Relaxed surfaces of InAsTeZn (Pmn21)

Miller indices refer to the conventional cell with roughly a = 4.3 Å, b = 8.6 Å, c = 6.1 Å. A slab's termination, or an adsorbate's site, needn't be the most stable one. Unless it was free, the lattice is the bulk crystal's, which may come from another functional.

A (010) slab (4 As, 4 In, 4 Te and 4 Zn atoms), relaxed in r2SCAN+rVV10:
16
Lattice="4.2981 0 0 0 6.086 0 0 0 29.4785" pbc="T T F"
Te 0 1.525 7.001
Zn 2.149 2.779 7.758
As 2.149 4.581 9.315
In 0 6.08 9.406
In 2.149 3.029 11.435
As 0 1.522 11.552
Zn 0 0.159 13.542
Te 2.149 4.705 13.737
Te 0 1.662 15.742
Zn 2.149 3.202 15.936
As 2.149 4.565 17.927
In 0 6.072 18.044
In 2.149 3.037 20.073
As 0 1.538 20.164
Zn 0 5.822 21.72
Te 2.149 4.568 22.477
